Relaxed point defects in Fe3Co4Si (I4/mmm)

Each is one defect in a periodic cell, named by the atoms that it adds and removes. Nearby atoms may have rearranged, and its site needn't be the most stable one. Unless it was free, the lattice is the bulk crystal's, which may come from another functional.

One Si vacancy (Co36Fe27Si8, net moment 140.9 μB), relaxed in r2SCAN:
71
Lattice="-5.9922 -5.9922 -5.6316 -5.9922 5.9922 -5.6316 5.9922 5.9922 -5.6316" pbc="T T T"
Fe -3.996 4.002 -14.118
Co -7.99 2.002 -12.67
Co -3.995 2.002 -12.67
Co -5.993 3.997 -12.678
Co -1.992 3.993 -12.666
Co -3.945 5.974 -12.682
Co -2.003 7.994 -12.663
Fe -7.997 0.011 -11.263
Fe -3.988 0.011 -11.263
Fe 0 0.003 -11.256
Si -5.993 1.999 -11.268
Si -1.996 2.002 -11.263
Fe -4.004 4.007 -11.262
Fe 0 3.997 -11.257
Si -1.99 5.994 -11.26
Fe 0 7.997 -11.261
Co -9.992 0.01 -9.857
Co -5.993 -0.002 -9.878
Co -1.993 0.01 -9.857
Co -7.998 2.003 -9.858
Co -3.987 2.003 -9.858
Co 0 2.001 -9.874
Co -5.993 3.997 -9.863
Co -1.992 3.991 -9.854
Co -3.992 6.001 -9.867
Co 0 5.981 -9.854
Co -2.015 7.994 -9.878
Co 0 10.004 -9.856
Fe -5.993 -1.982 -8.471
Fe -1.997 -1.99 -8.487
Fe -5.993 2.001 -8.476
Fe -1.994 5.995 -8.482
Fe 1.994 5.995 -8.482
Fe -7.979 0.004 -8.431
Fe -4.006 0.004 -8.431
Fe -1.957 1.994 -8.441
Fe 1.956 1.994 -8.441
Fe 0 3.918 -8.357
Fe -3.998 4.001 -8.425
Fe 0 7.989 -8.43
Fe 0 0.08 -8.326
Co -2.048 -0.018 -7.05
Co -5.993 -3.993 -7.033
Co -4.001 -1.999 -7.034
Co -5.993 0.007 -7.03
Co -3.99 2.002 -7.031
Co -5.993 4.001 -7.033
Co -2.013 4.012 -7.034
Co 2.012 4.012 -7.034
Co -4 6 -7.036
Co 0 5.987 -7.035
Co 3.999 6 -7.036
Co 0 0.112 -5.724
Fe -1.885 1.983 -5.693
Fe 1.884 1.983 -5.693
Si 0 3.958 -5.666
Si -3.997 -3.991 -5.632
Fe -1.989 -1.985 -5.63
Si -4.003 0.002 -5.628
Si -3.994 3.999 -5.632
Si 3.994 3.999 -5.632
Co -4.001 -2.001 -4.222
Co -2.001 0.009 -4.236
Co -3.978 2.002 -4.246
Co 0 2.022 -4.188
Co -1.991 3.996 -4.244
Co 1.991 3.996 -4.244
Fe 0 0.001 -2.87
Fe -1.995 -1.991 -2.793
Fe -1.998 2.001 -2.798
Fe 1.997 2.001 -2.798
